Relaxed surfaces of Ba2CdTe3 (Pnma)

Miller indices refer to the conventional cell with roughly a = 9.8 Å, b = 4.8 Å, c = 19.1 Å. A slab's termination, or an adsorbate's site, needn't be the most stable one. Unless it was free, the lattice is the bulk crystal's, which may come from another functional.

A (001) slab (8 Ba, 4 Cd and 12 Te atoms), relaxed in r2SCAN+rVV10 with the first 11 atoms held:
24
Lattice="4.761 0 0 0 9.8473 0 0 0 33.4491" pbc="T T F"
Ba 1.19 2.498 12.65
Ba 3.571 7.349 14.12
Te 3.571 3.813 14.751
Te 1.19 9.735 15.241
Cd 3.571 1.282 15.981
Ba 1.19 4.2 17.468
Te 3.571 6.83 17.606
Te 3.571 1.907 18.732
Ba 1.19 9.124 18.87
Cd 3.571 6.205 20.357
Te 1.19 4.811 21.097
Te 1.19 8.046 7.999
Ba 3.571 0.761 8.33
Te 1.19 3.098 9.017
Ba 3.571 5.658 9.364
Cd 1.19 8.547 10.753
Te 3.571 0.065 11.672
Te 1.19 6.035 12.024
Te 3.571 8.757 21.539
Ba 3.571 2.367 22.229
Ba 1.19 7.583 23.655
Te 1.19 1.181 24.367
Cd 1.19 3.81 24.987
Te 3.571 5.328 25.02

A (101) slab (16 Ba, 8 Cd and 24 Te atoms), relaxed in r2SCAN+rVV10:
48
Lattice="4.761 0 0 0 21.5205 0 0 0 35.7618" pbc="T T F"
Ba 3.571 10.016 8.549
Te 1.19 12.275 9.326
Te 1.19 7.763 9.502
Te 1.19 16.373 10.73
Cd 1.19 10.109 11.208
Ba 3.571 18.743 11.445
Ba 3.571 13.795 11.559
Ba 3.571 6.635 11.838
Te 1.19 20.896 12.567
Te 3.571 3.497 12.717
Te 3.571 10.234 12.705
Cd 3.571 0.818 13.323
Cd 1.19 16.39 13.556
Te 1.19 13.636 14.19
Te 1.19 6.959 14.319
Te 3.571 17.592 14.639
Ba 1.19 3.348 15.243
Ba 1.19 10.351 15.423
Cd 3.571 6.776 15.881
Ba 1.19 19.844 16.126
Te 3.571 0.762 16.201
Ba 3.571 14.689 16.682
Te 3.571 9.074 17.524
Te 3.571 4.646 17.655
Te 1.19 16.874 18.107
Te 1.19 12.447 18.237
Ba 1.19 6.831 19.08
Ba 3.571 1.677 19.636
Te 1.19 20.758 19.561
Cd 1.19 14.745 19.88
Ba 3.571 11.17 20.339
Ba 3.571 18.173 20.519
Te 1.19 3.928 21.123
Te 3.571 14.562 21.443
Te 3.571 7.885 21.572
Cd 3.571 5.13 22.206
Cd 1.19 20.703 22.439
Te 1.19 18.024 23.045
Te 1.19 11.286 23.057
Te 3.571 0.625 23.195
Ba 1.19 14.885 23.924
Ba 1.19 7.726 24.202
Ba 1.19 2.778 24.317
Cd 3.571 11.412 24.554
Te 3.571 5.147 25.031
Te 3.571 13.758 26.26
Te 3.571 9.246 26.435
Ba 1.19 11.505 27.213

A (100) slab (16 Ba, 8 Cd and 24 Te atoms), relaxed in r2SCAN+rVV10:
48
Lattice="4.761 0 0 0 19.1354 0 0 0 38.9718" pbc="T T F"
Te 1.19 10.855 8.256
Ba 3.571 13.337 8.405
Ba 3.571 9.022 10.055
Te 1.19 14.974 10.109
Cd 1.19 12.236 10.851
Te 1.19 7.662 11.965
Te 3.571 11.654 12.243
Ba 3.571 15.355 12.855
Te 1.19 17.942 13.212
Cd 3.571 6.669 13.335
Te 3.571 4.037 14.02
Ba 1.19 10.249 14.639
Ba 3.571 0.784 14.74
Te 1.19 13.883 15.019
Cd 1.19 16.66 15.727
Te 3.571 8.124 15.794
Ba 1.19 5.314 16.208
Te 1.19 1.771 17.1
Te 3.571 17.256 17.208
Ba 3.571 13.693 17.71
Te 1.19 10.946 18.019
Cd 3.571 2.599 18.411
Te 3.571 5.338 18.937
Ba 3.571 8.797 19.314
Ba 1.19 18.365 19.658
Te 1.19 14.905 20.035
Cd 1.19 12.167 20.561
Te 3.571 1.379 20.953
Ba 1.19 4.125 21.262
Te 1.19 7.688 21.764
Te 3.571 11.338 21.871
Ba 3.571 14.882 22.764
Cd 3.571 7.092 23.244
Te 1.19 17.692 23.177
Te 3.571 4.315 23.953
Ba 1.19 10.352 24.232
Ba 3.571 0.682 24.332
Te 1.19 13.605 24.952
Cd 1.19 16.237 25.636
Te 3.571 8.374 25.76
Ba 1.19 5.787 26.117
Te 1.19 2.086 26.728
Te 3.571 17.23 27.007
Cd 3.571 2.668 28.121
Te 3.571 5.406 28.862
Ba 1.19 18.59 28.917
Ba 1.19 3.77 30.567
Te 3.571 1.288 30.716

A (102) slab (32 Ba, 16 Cd and 48 Te atoms), relaxed in r2SCAN+rVV10 with the first 38 atoms held:
96
Lattice="9.522 0 0 0 27.4597 0 0 0 29.6062" pbc="T T F"
Te 3.571 4.309 12.138
Te 8.332 4.309 12.138
Ba 3.571 11.426 12.624
Ba 8.332 11.426 12.624
Te 3.571 15.104 12.584
Te 8.332 15.104 12.584
Ba 1.19 25.208 12.674
Ba 5.951 25.208 12.674
Ba 1.19 6.835 12.83
Ba 5.951 6.835 12.83
Te 1.19 18.835 12.912
Te 5.951 18.835 12.912
Te 3.571 8.625 14.762
Te 8.332 8.625 14.762
Ba 3.571 20.625 14.844
Ba 8.332 20.625 14.844
Ba 3.571 2.252 15
Ba 8.332 2.252 15
Te 1.19 12.356 15.09
Te 5.951 12.356 15.09
Ba 1.19 16.034 15.051
Ba 5.951 16.034 15.051
Te 1.19 23.151 15.536
Te 5.951 23.151 15.536
Te 1.19 27.304 15.59
Te 5.951 27.304 15.59
Te 1.19 4.744 15.859
Te 5.951 4.744 15.859
Cd 3.571 6.26 16.299
Cd 8.332 6.26 16.299
Cd 3.571 12.84 16.593
Cd 8.332 12.84 16.593
Te 1.19 19.009 17.062
Te 5.951 19.009 17.062
Ba 1.19 9.389 17.267
Ba 5.951 9.389 17.267
Ba 3.571 25.133 17.269
Ba 8.332 25.133 17.269
Te 8.332 1.882 7.905
Te 1.237 5.443 8.165
Te 5.905 5.443 8.165
Ba 8.332 13.872 8.484
Ba 3.571 22.678 8.482
Ba 1.206 8.872 8.628
Ba 5.935 8.872 8.628
Ba 8.332 22.723 8.578
Te 1.173 16.168 8.665
Te 5.968 16.168 8.665
Te 1.182 20.329 8.679
Te 5.959 20.329 8.679
Te 1.153 25.223 8.815
Te 5.989 25.223 8.815
Cd 8.332 26.967 9.23
Cd 8.332 5.635 9.605
Cd 3.571 5.757 9.701
Cd 3.571 26.213 9.65
Te 1.156 11.902 10.127
Te 5.986 11.902 10.127
Ba 3.571 18.02 10.281
Ba 8.332 18.082 10.324
Ba 1.07 2.414 10.355
Ba 6.072 2.414 10.355
Te 8.332 8.367 10.747
Te 3.571 8.448 10.799
Cd 1.293 14.67 10.983
Cd 5.848 14.67 10.983
Cd 1.195 21.168 11.355
Cd 5.947 21.168 11.355
Te 3.571 0.292 11.893
Te 3.571 22.75 11.897
Te 8.332 22.72 11.957
Te 8.332 0.142 12.053
Te 3.571 15.546 17.336
Te 8.332 15.548 17.651
Cd 1.222 21.76 18.043
Cd 5.92 21.76 18.043
Cd 1.106 0.663 18.329
Cd 6.036 0.663 18.329
Te 8.332 2.349 18.704
Te 3.571 2.244 18.939
Te 3.571 7.165 18.975
Te 8.332 7.191 18.97
Te 3.571 11.33 18.958
Te 8.332 11.432 19.016
Ba 1.172 4.796 19.191
Ba 5.97 4.796 19.191
Ba 8.332 18.73 19.251
Ba 3.571 18.481 19.37
Ba 1.379 13.916 19.511
Ba 5.762 13.916 19.511
Te 3.571 22.079 19.547
Te 8.332 22.128 19.484
Te 1.135 25.779 19.788
Te 6.006 25.779 19.788
Ba 3.571 27.222 21.271
Te 3.571 15.767 21.389
